Relaxed surfaces of TiHfAl (P63/mmc)

Miller indices refer to the conventional cell with roughly a = 4.7 Å, c = 5.6 Å. A slab's termination, or an adsorbate's site, needn't be the most stable one. Unless it was free, the lattice is the bulk crystal's, which may come from another functional.

A (11-20) slab (10 Al, 10 Hf and 10 Ti atoms), relaxed in PBEsol:
30
Lattice="5.6208 0 0 0 8.1199 0 0 0 24.3761" pbc="T T F"
Al 4.216 1.52 7.384
Al 1.405 6.6 7.384
Hf 1.405 1.261 7.501
Hf 4.216 6.859 7.501
Ti 0 4.06 7.724
Ti 2.81 4.06 7.724
Ti 0 0 9.779
Ti 2.81 0 9.779
Al 1.405 2.686 9.831
Al 4.216 5.434 9.831
Hf 4.216 2.691 9.862
Hf 1.405 5.428 9.862
Al 4.216 1.328 12.188
Hf 1.405 1.363 12.188
Ti 0 4.06 12.188
Ti 2.81 4.06 12.188
Al 1.405 6.792 12.188
Hf 4.216 6.757 12.188
Al 1.405 2.686 14.545
Hf 4.216 2.691 14.514
Hf 1.405 5.428 14.514
Al 4.216 5.434 14.545
Ti 0 0 14.598
Ti 2.81 0 14.598
Ti 0 4.06 16.652
Ti 2.81 4.06 16.652
Hf 1.405 1.261 16.875
Hf 4.216 6.859 16.875
Al 4.216 1.52 16.992
Al 1.405 6.6 16.992

A (11-20) slab with Al2Ti4 beyond the crystal's formula (20 Al, 18 Hf and 22 Ti atoms), relaxed in PBEsol:
60
Lattice="8.1199 0 0 0 11.2417 0 0 0 24.3761" pbc="T T F"
Al 6.537 4.146 7.091
Al 6.54 9.905 7.101
Al 1.328 1.406 7.448
Al 1.442 7.026 7.389
Hf 6.77 7.024 7.542
Ti 6.732 1.407 7.655
Ti 4.052 2.826 7.722
Ti 4.064 5.578 7.709
Ti 4.064 8.475 7.71
Hf 1.177 9.826 7.748
Ti 4.051 11.224 7.722
Hf 1.171 4.227 7.752
Hf 5.631 4.216 9.713
Hf 5.625 9.836 9.719
Ti 8.095 0.162 9.842
Hf 2.71 1.405 9.822
Ti 8.094 2.644 9.843
Hf 2.719 7.026 9.814
Al 5.447 1.406 9.937
Al 2.898 4.216 9.881
Ti 8.109 5.785 9.863
Al 5.456 7.026 9.942
Ti 8.11 8.271 9.861
Al 2.893 9.836 9.883
Hf 1.297 4.214 12.056
Hf 1.301 9.838 12.066
Ti 4.06 0 12.188
Al 1.418 1.405 12.167
Ti 4.058 2.812 12.189
Al 6.693 4.215 12.21
Ti 4.06 5.621 12.188
Al 1.427 7.027 12.166
Ti 4.062 8.43 12.187
Al 6.702 9.837 12.209
Hf 6.818 1.403 12.31
Hf 6.823 7.028 12.32
Al 2.664 4.216 14.434
Al 2.673 9.836 14.439
Al 5.227 1.406 14.493
Ti 0.01 2.97 14.516
Ti 0.011 5.456 14.513
Al 5.222 7.026 14.495
Ti 0.026 8.598 14.533
Ti 0.025 11.08 14.534
Hf 5.401 4.216 14.562
Hf 5.41 9.837 14.554
Hf 2.495 1.405 14.657
Hf 2.489 7.025 14.663
Hf 6.943 1.416 16.628
Hf 6.949 7.015 16.624
Ti 4.069 0.018 16.654
Ti 4.056 2.766 16.666
Ti 4.056 5.664 16.667
Ti 4.068 8.415 16.655
Ti 1.388 9.835 16.721
Hf 1.35 4.218 16.834
Al 6.792 9.836 16.928
Al 6.678 4.216 16.987
Al 1.58 1.336 17.275
Al 1.583 7.096 17.285

A (11-20) slab with Al2Hf4 beyond the crystal's formula (20 Al, 22 Hf and 18 Ti atoms), relaxed in PBEsol:
60
Lattice="5.6208 0 0 0 16.2398 0 0 0 24.3761" pbc="T T F"
Al 4.208 1.614 7.079
Al 1.413 6.506 7.079
Al 4.197 9.556 7.433
Al 1.424 14.804 7.433
Hf 1.398 1.336 7.519
Hf 4.223 6.784 7.519
Hf 1.391 9.263 7.638
Hf 0 12.18 7.592
Hf 4.23 15.097 7.638
Ti 0 4.06 7.708
Ti 2.81 4.06 7.706
Ti 2.81 12.18 7.748
Hf 4.218 2.556 9.704
Hf 1.402 5.564 9.704
Ti 0.13 0.025 9.827
Ti 2.693 0.031 9.819
Ti 2.927 8.089 9.819
Ti 5.49 8.095 9.827
Al 1.407 2.786 9.857
Al 4.214 5.334 9.857
Al 1.396 10.827 9.889
Hf 4.206 10.804 9.885
Al 4.225 13.532 9.889
Hf 1.414 13.555 9.885
Hf 1.41 1.389 12.188
Al 4.22 1.477 12.188
Ti 0 4.06 12.188
Ti 2.81 4.06 12.188
Al 1.401 6.643 12.188
Hf 4.211 6.731 12.188
Hf 1.404 9.373 12.188
Al 4.214 9.424 12.188
Ti 0 12.18 12.188
Ti 2.81 12.18 12.188
Al 1.407 14.935 12.188
Hf 4.217 14.987 12.188
Ti 0.13 0.025 14.549
Al 1.407 2.786 14.519
Al 4.214 5.334 14.519
Ti 5.49 8.095 14.549
Al 1.396 10.827 14.487
Hf 4.206 10.804 14.491
Al 4.225 13.532 14.487
Hf 1.414 13.555 14.491
Ti 2.693 0.031 14.557
Ti 2.927 8.089 14.557
Hf 4.218 2.556 14.672
Hf 1.402 5.564 14.672
Ti 2.81 12.18 16.628
Ti 0 4.06 16.668
Ti 2.81 4.06 16.671
Hf 1.391 9.263 16.738
Hf 4.23 15.097 16.738
Hf 0 12.18 16.784
Hf 1.398 1.336 16.857
Hf 4.223 6.784 16.857
Al 4.197 9.556 16.943
Al 1.424 14.804 16.943
Al 4.208 1.614 17.297
Al 1.413 6.506 17.297

A (11-20) slab with Al4Hf2 beyond the crystal's formula (22 Al, 20 Hf and 18 Ti atoms), relaxed in PBEsol:
60
Lattice="5.6208 0 0 0 16.2398 0 0 0 24.3761" pbc="T T F"
Al 4.063 9.727 7.136
Al 1.558 14.632 7.136
Al 4.154 1.462 7.436
Al 1.467 6.658 7.436
Hf 1.281 9.448 7.491
Hf 4.34 14.912 7.491
Hf 1.341 1.131 7.646
Hf 4.28 6.989 7.646
Al 0 12.18 7.557
Ti 2.81 12.18 7.633
Ti 2.81 4.06 7.742
Ti 0 4.06 7.757
Hf 4.219 10.732 9.746
Hf 1.402 13.628 9.746
Ti 0.1 8.185 9.828
Ti 2.685 8.162 9.794
Ti 2.936 16.198 9.794
Ti 5.521 16.175 9.828
Al 1.406 2.704 9.884
Hf 4.218 2.692 9.877
Hf 1.403 5.428 9.877
Al 4.215 5.415 9.884
Al 1.413 10.866 9.862
Al 4.208 13.494 9.862
Hf 1.442 1.265 12.188
Al 4.249 1.318 12.188
Ti 0 4.06 12.188
Ti 2.81 4.06 12.188
Al 1.372 6.802 12.188
Hf 4.179 6.855 12.188
Hf 1.408 9.494 12.188
Al 4.211 9.58 12.188
Ti 0 12.18 12.188
Ti 2.81 12.18 12.188
Al 1.409 14.78 12.188
Hf 4.213 14.866 12.188
Al 1.406 2.704 14.492
Hf 4.218 2.692 14.499
Hf 1.403 5.428 14.499
Al 4.215 5.415 14.492
Ti 0.1 8.185 14.548
Al 1.413 10.866 14.514
Al 4.208 13.494 14.514
Ti 5.521 16.175 14.548
Ti 2.685 8.162 14.582
Hf 4.219 10.732 14.63
Hf 1.402 13.628 14.63
Ti 2.936 16.198 14.582
Ti 0 4.06 16.619
Ti 2.81 4.06 16.634
Hf 1.341 1.131 16.73
Hf 4.28 6.989 16.73
Ti 2.81 12.18 16.743
Al 0 12.18 16.819
Al 4.154 1.462 16.94
Al 1.467 6.658 16.94
Hf 1.281 9.448 16.885
Hf 4.34 14.912 16.885
Al 4.063 9.727 17.24
Al 1.558 14.632 17.24

A (11-20) slab with Al2Hf4 beyond the crystal's formula (10 Al, 12 Hf and 8 Ti atoms), relaxed in PBEsol:
30
Lattice="5.6208 0 0 0 8.1199 0 0 0 24.3761" pbc="T T F"
Al 4.236 1.483 7.366
Al 1.384 6.636 7.366
Hf 1.434 1.276 7.512
Hf 0 4.06 7.539
Hf 4.186 6.843 7.512
Ti 2.81 4.06 7.738
Ti 0 0 9.78
Ti 2.81 0 9.783
Al 1.398 2.704 9.845
Al 4.223 5.416 9.845
Hf 4.21 2.674 9.854
Hf 1.41 5.446 9.854
Al 4.222 1.331 12.188
Hf 1.413 1.36 12.188
Ti 0 4.06 12.188
Ti 2.81 4.06 12.188
Al 1.399 6.789 12.188
Hf 4.208 6.76 12.188
Al 1.398 2.704 14.531
Hf 4.21 2.674 14.522
Hf 1.41 5.446 14.522
Al 4.223 5.416 14.531
Ti 0 0 14.596
Ti 2.81 0 14.593
Ti 2.81 4.06 16.638
Hf 0 4.06 16.837
Hf 1.434 1.276 16.864
Hf 4.186 6.843 16.864
Al 4.236 1.483 17.01
Al 1.384 6.636 17.01

A (11-20) slab with Al2Ti4 beyond the crystal's formula (10 Al, 8 Hf and 12 Ti atoms), relaxed in PBEsol:
30
Lattice="5.6208 0 0 0 8.1199 0 0 0 24.3761" pbc="T T F"
Al 1.405 6.59 7.205
Al 4.216 1.358 7.437
Ti 4.216 6.758 7.627
Hf 1.405 1.237 7.713
Ti 0.025 4.069 7.726
Ti 2.786 4.069 7.726
Hf 4.216 2.723 9.818
Hf 1.405 5.589 9.773
Ti 2.956 8.104 9.817
Ti 5.475 8.104 9.817
Al 1.405 2.867 9.892
Al 4.216 5.463 9.909
Hf 1.405 1.303 12.092
Al 4.216 1.404 12.147
Ti 0 4.06 12.188
Ti 2.81 4.06 12.188
Al 1.405 6.716 12.229
Hf 4.216 6.817 12.284
Al 1.405 2.657 14.467
Al 4.216 5.253 14.484
Ti 0.146 0.016 14.559
Ti 2.665 0.016 14.559
Hf 4.216 2.531 14.603
Hf 1.405 5.396 14.558
Ti 2.835 4.051 16.65
Ti 5.596 4.051 16.65
Ti 1.405 1.362 16.749
Hf 4.216 6.883 16.663
Al 1.405 6.762 16.939
Al 4.216 1.53 17.171

A (11-20) slab with Al6Hf12 beyond the crystal's formula (20 Al, 26 Hf and 14 Ti atoms), relaxed in PBEsol:
60
Lattice="5.6208 0 0 0 16.2398 0 0 0 24.3761" pbc="T T F"
Al 4.239 1.554 7.091
Al 1.382 6.566 7.091
Al 4.244 9.534 7.426
Al 1.377 14.825 7.426
Hf 1.443 1.336 7.512
Hf 0 4.06 7.506
Hf 4.178 6.784 7.512
Hf 1.435 9.289 7.641
Hf 0 12.18 7.583
Hf 2.81 12.18 7.593
Hf 4.186 15.071 7.641
Ti 2.81 4.06 7.728
Hf 4.198 2.557 9.712
Hf 1.423 5.563 9.712
Ti 0.11 0.035 9.812
Ti 2.675 0.028 9.828
Ti 2.946 8.092 9.828
Ti 5.511 8.085 9.812
Al 1.386 2.783 9.854
Al 4.234 5.337 9.854
Al 1.41 10.84 9.898
Hf 4.221 10.788 9.884
Al 4.211 13.52 9.898
Hf 1.4 13.571 9.884
Hf 1.402 1.397 12.188
Al 4.211 1.468 12.188
Ti 0 4.06 12.188
Ti 2.81 4.06 12.188
Al 1.41 6.652 12.188
Hf 4.219 6.723 12.188
Hf 1.415 9.377 12.188
Al 4.226 9.415 12.188
Ti 0 12.18 12.188
Ti 2.81 12.18 12.188
Al 1.395 14.944 12.188
Hf 4.206 14.982 12.188
Ti 2.675 0.028 14.548
Al 1.386 2.783 14.522
Al 4.234 5.337 14.522
Ti 2.946 8.092 14.548
Al 1.41 10.84 14.478
Hf 4.221 10.788 14.492
Al 4.211 13.52 14.478
Hf 1.4 13.571 14.492
Ti 0.11 0.035 14.564
Ti 5.511 8.085 14.564
Hf 4.198 2.557 14.664
Hf 1.423 5.563 14.664
Ti 2.81 4.06 16.648
Hf 1.435 9.289 16.735
Hf 4.186 15.071 16.735
Hf 0 12.18 16.793
Hf 2.81 12.18 16.783
Hf 1.443 1.336 16.865
Hf 0 4.06 16.87
Hf 4.178 6.784 16.865
Al 4.244 9.534 16.95
Al 1.377 14.825 16.95
Al 4.239 1.554 17.285
Al 1.382 6.566 17.285

A (11-20) slab with Al4Hf8 beyond the crystal's formula (10 Al, 14 Hf and 6 Ti atoms), relaxed in PBEsol:
30
Lattice="5.6208 0 0 0 8.1199 0 0 0 24.3761" pbc="T T F"
Al 4.216 1.466 7.374
Al 1.405 6.654 7.374
Hf 1.405 1.268 7.502
Hf 4.216 6.852 7.502
Hf 0 4.06 7.556
Hf 2.81 4.06 7.556
Ti 0 0 9.781
Ti 2.81 0 9.781
Al 1.405 2.701 9.838
Al 4.216 5.418 9.838
Hf 4.216 2.67 9.861
Hf 1.405 5.45 9.861
Al 4.216 1.317 12.188
Hf 1.405 1.374 12.188
Ti 0 4.06 12.188
Ti 2.81 4.06 12.188
Hf 4.216 6.746 12.188
Al 1.405 6.803 12.188
Al 1.405 2.701 14.538
Hf 4.216 2.67 14.515
Hf 1.405 5.45 14.515
Al 4.216 5.418 14.538
Ti 0 0 14.595
Ti 2.81 0 14.595
Hf 0 4.06 16.821
Hf 2.81 4.06 16.821
Hf 1.405 1.268 16.874
Hf 4.216 6.852 16.874
Al 4.216 1.466 17.002
Al 1.405 6.654 17.002

A (11-20) slab with Al6Ti12 beyond the crystal's formula (20 Al, 14 Hf and 26 Ti atoms), relaxed in PBEsol:
60
Lattice="8.1199 0 0 0 11.2417 0 0 0 24.3761" pbc="T T F"
Al 6.589 9.836 7.217
Al 6.685 4.215 7.327
Al 1.366 1.464 7.459
Al 1.368 6.968 7.458
Ti 6.768 1.391 7.623
Ti 6.77 7.039 7.617
Ti 4.082 2.833 7.74
Ti 4.079 5.597 7.74
Ti 4.055 8.438 7.728
Hf 1.241 9.838 7.689
Ti 4.058 11.237 7.73
Ti 1.248 4.215 7.8
Ti 8.109 0.141 9.81
Hf 2.726 1.41 9.835
Ti 8.11 2.698 9.797
Hf 5.537 4.215 9.821
Ti 8.109 5.734 9.793
Hf 2.728 7.022 9.836
Ti 8.109 8.29 9.805
Hf 5.571 9.837 9.775
Al 5.466 1.403 9.896
Al 2.818 4.215 9.873
Al 5.466 7.028 9.886
Al 2.848 9.837 9.886
Hf 1.319 4.217 12.115
Al 1.378 7.024 12.145
Hf 1.309 9.834 12.105
Ti 4.06 0 12.188
Al 1.394 1.406 12.156
Ti 4.059 2.804 12.192
Al 6.742 4.217 12.231
Ti 4.06 5.621 12.188
Ti 4.061 8.437 12.184
Al 6.726 9.836 12.22
Hf 6.811 1.408 12.271
Hf 6.801 7.025 12.261
Al 5.272 1.404 14.49
Al 2.654 4.214 14.49
Hf 5.392 4.22 14.54
Al 5.301 7.026 14.503
Al 2.654 9.839 14.48
Hf 5.394 9.832 14.541
Hf 2.549 1.405 14.601
Ti 0.011 2.952 14.571
Ti 0.011 5.508 14.583
Hf 2.583 7.026 14.555
Ti 0.01 8.544 14.579
Ti 0.011 11.1 14.566
Ti 4.062 0.005 16.646
Ti 4.065 2.804 16.648
Ti 4.041 5.645 16.636
Ti 6.871 7.026 16.576
Ti 4.038 8.408 16.636
Hf 6.879 1.404 16.688
Ti 1.35 4.202 16.76
Ti 1.352 9.851 16.753
Al 6.752 4.273 16.918
Al 6.754 9.778 16.918
Al 1.435 7.027 17.049
Al 1.531 1.406 17.16

A (11-20) slab with Al4Ti8 beyond the crystal's formula (10 Al, 6 Hf and 14 Ti atoms), relaxed in PBEsol:
30
Lattice="5.6208 0 0 0 8.1199 0 0 0 24.3761" pbc="T T F"
Al 4.216 1.416 7.448
Al 1.405 6.704 7.448
Ti 1.405 1.294 7.646
Ti 4.216 6.826 7.646
Ti 0 4.06 7.742
Ti 2.81 4.06 7.742
Ti 0 0 9.759
Ti 2.81 0 9.759
Al 1.405 2.691 9.845
Al 4.216 5.429 9.845
Hf 4.216 2.696 9.866
Hf 1.405 5.424 9.866
Hf 1.405 1.349 12.188
Al 4.216 1.337 12.188
Ti 0 4.06 12.188
Ti 2.81 4.06 12.188
Al 1.405 6.783 12.188
Hf 4.216 6.771 12.188
Al 1.405 2.691 14.531
Hf 4.216 2.696 14.51
Hf 1.405 5.424 14.51
Al 4.216 5.429 14.531
Ti 0 0 14.617
Ti 2.81 0 14.617
Ti 0 4.06 16.634
Ti 2.81 4.06 16.634
Ti 1.405 1.294 16.73
Ti 4.216 6.826 16.73
Al 4.216 1.416 16.928
Al 1.405 6.704 16.928

A (11-20) slab with Al12Hf6 beyond the crystal's formula (26 Al, 20 Hf and 14 Ti atoms), relaxed in PBEsol:
60
Lattice="5.6208 0 0 0 16.2398 0 0 0 24.3761" pbc="T T F"
Al 4.188 9.767 7.033
Al 1.433 14.593 7.033
Al 0 12.18 7.434
Al 2.81 12.18 7.428
Al 4.099 1.402 7.469
Al 1.522 6.718 7.469
Hf 1.315 1.101 7.595
Al 0 4.06 7.648
Hf 4.306 7.019 7.595
Hf 1.386 9.529 7.555
Hf 4.235 14.83 7.555
Ti 2.81 4.06 7.671
Hf 4.253 10.734 9.701
Hf 1.368 13.626 9.701
Ti 0.152 8.138 9.811
Ti 2.756 8.175 9.812
Ti 2.865 16.185 9.812
Ti 5.469 16.222 9.811
Al 1.389 2.666 9.869
Hf 4.191 2.726 9.869
Hf 1.43 5.394 9.869
Al 4.232 5.454 9.869
Al 1.439 10.873 9.949
Al 4.182 13.487 9.949
Hf 1.381 1.244 12.188
Al 4.187 1.375 12.188
Ti 0 4.06 12.188
Ti 2.81 4.06 12.188
Al 1.434 6.745 12.188
Hf 4.24 6.876 12.188
Hf 1.442 9.429 12.188
Al 4.25 9.615 12.188
Ti 0 12.18 12.188
Ti 2.81 12.18 12.188
Al 1.371 14.744 12.188
Hf 4.179 14.931 12.188
Al 1.439 10.873 14.427
Al 4.182 13.487 14.427
Al 1.389 2.666 14.507
Hf 4.191 2.726 14.507
Hf 1.43 5.394 14.507
Al 4.232 5.454 14.507
Ti 0.152 8.138 14.565
Ti 2.756 8.175 14.564
Ti 2.865 16.185 14.564
Ti 5.469 16.222 14.565
Hf 4.253 10.734 14.675
Hf 1.368 13.626 14.675
Al 0 4.06 16.728
Ti 2.81 4.06 16.705
Hf 1.315 1.101 16.781
Hf 4.306 7.019 16.781
Hf 1.386 9.529 16.821
Hf 4.235 14.83 16.821
Al 4.099 1.402 16.907
Al 1.522 6.718 16.907
Al 0 12.18 16.942
Al 2.81 12.18 16.948
Al 4.188 9.767 17.343
Al 1.433 14.593 17.343
